Relaxed surfaces of TiGa3 (Pm-3m)

Miller indices refer to the conventional cell with roughly a = 4.0 Å. A slab's termination, or an adsorbate's site, needn't be the most stable one. Unless it was free, the lattice is the bulk crystal's, which may come from another functional.

A (111) slab (12 Ga and 4 Ti atoms), relaxed in RPBE:
16
Lattice="5.715 0 0 2.8575 4.9493 0 0 0 21.6994" pbc="T T F"
Ga 1.437 0.83 7.109
Ga 4.278 0.83 7.109
Ga 2.857 3.29 7.109
Ti 5.715 3.3 7.53
Ga 5.715 1.624 9.638
Ga 4.264 4.137 9.638
Ga 7.166 4.137 9.638
Ti 2.857 1.65 9.822
Ti 0 0 11.877
Ga 2.857 0.026 12.061
Ga 1.451 2.462 12.061
Ga 4.264 2.462 12.061
Ti 5.715 3.3 14.169
Ga 1.42 0.82 14.59
Ga 4.295 0.82 14.59
Ga 2.857 3.31 14.59

A (111) slab with O added as an adsorbate (12 Ga, 1 O and 4 Ti atoms), relaxed in RPBE with the first 8 atoms held:
17
Lattice="5.715 0 0 2.8575 4.9493 0 0 0 21.6994" pbc="T T F"
Ga 1.437 0.83 5.859
Ga 4.278 0.83 5.859
Ga 2.857 3.29 5.859
Ti 5.715 3.3 6.28
Ga 5.715 1.624 8.388
Ga 4.264 4.137 8.388
Ga 7.166 4.137 8.388
Ti 2.857 1.65 8.572
Ga 7.121 2.488 10.719
Ti 2.869 4.943 10.658
Ga 2.857 0.039 10.841
Ga 4.252 2.456 10.842
Ti 5.664 3.329 13.029
Ga 1.339 0.956 13.238
Ga 2.699 3.318 13.243
Ga 4.269 0.837 13.28
O 4.34 4.096 14.164

A (111) slab with O added as an adsorbate (12 Ga, 1 O and 4 Ti atoms), relaxed in RPBE with the first 8 atoms held:
17
Lattice="5.715 0 0 2.8575 4.9493 0 0 0 21.6994" pbc="T T F"
Ga 1.437 0.83 5.859
Ga 4.278 0.83 5.859
Ga 2.857 3.29 5.859
Ti 5.715 3.3 6.28
Ga 5.715 1.624 8.388
Ga 4.264 4.137 8.388
Ga 7.166 4.137 8.388
Ti 2.857 1.65 8.572
Ti 2.864 4.945 10.703
Ga 2.872 0.009 10.783
Ga 1.462 2.455 10.767
Ga 4.286 2.458 10.783
Ti 5.849 3.222 12.977
Ga 4.4 0.759 13.238
Ga 1.592 0.617 13.313
Ga 3.119 3.262 13.313
O 1.492 2.438 14.129

A (111) slab with O added as an adsorbate (12 Ga, 1 O and 4 Ti atoms), relaxed in RPBE with the first 8 atoms held:
17
Lattice="5.715 0 0 2.8575 4.9493 0 0 0 21.6994" pbc="T T F"
Ga 1.437 0.83 5.859
Ga 4.278 0.83 5.859
Ga 2.857 3.29 5.859
Ti 5.715 3.3 6.28
Ga 5.715 1.624 8.388
Ga 4.264 4.137 8.388
Ga 7.166 4.137 8.388
Ti 2.857 1.65 8.572
Ti 0 0 10.524
Ga 4.291 2.478 10.949
Ga 7.139 2.478 10.949
Ga 5.715 4.943 10.949
Ga 1.4 0.808 13.418
Ga 4.315 0.808 13.418
Ga 2.857 3.333 13.418
Ti 5.715 3.3 13.707
O 5.715 3.3 15.344

A (111) slab with H2O added as an adsorbate (12 Ga, 2 H, 1 O and 4 Ti atoms), relaxed in RPBE with the first 8 atoms held:
19
Lattice="5.715 0 0 2.8575 4.9493 0 0 0 21.6994" pbc="T T F"
Ga 1.437 0.83 5.859
Ga 4.278 0.83 5.859
Ga 2.857 3.29 5.859
Ti 5.715 3.3 6.28
Ga 5.715 1.624 8.388
Ga 4.264 4.137 8.388
Ga 7.166 4.137 8.388
Ti 2.857 1.65 8.572
Ti 0.003 0.003 10.628
Ga 2.858 0.021 10.819
Ga 1.444 2.468 10.813
Ga 4.27 2.466 10.821
Ti 5.723 3.302 13.001
Ga 1.416 0.823 13.291
Ga 4.299 0.808 13.287
Ga 2.852 3.315 13.281
O 5.696 3.292 15.45
H 5.331 2.396 15.583
H 4.93 3.882 15.586
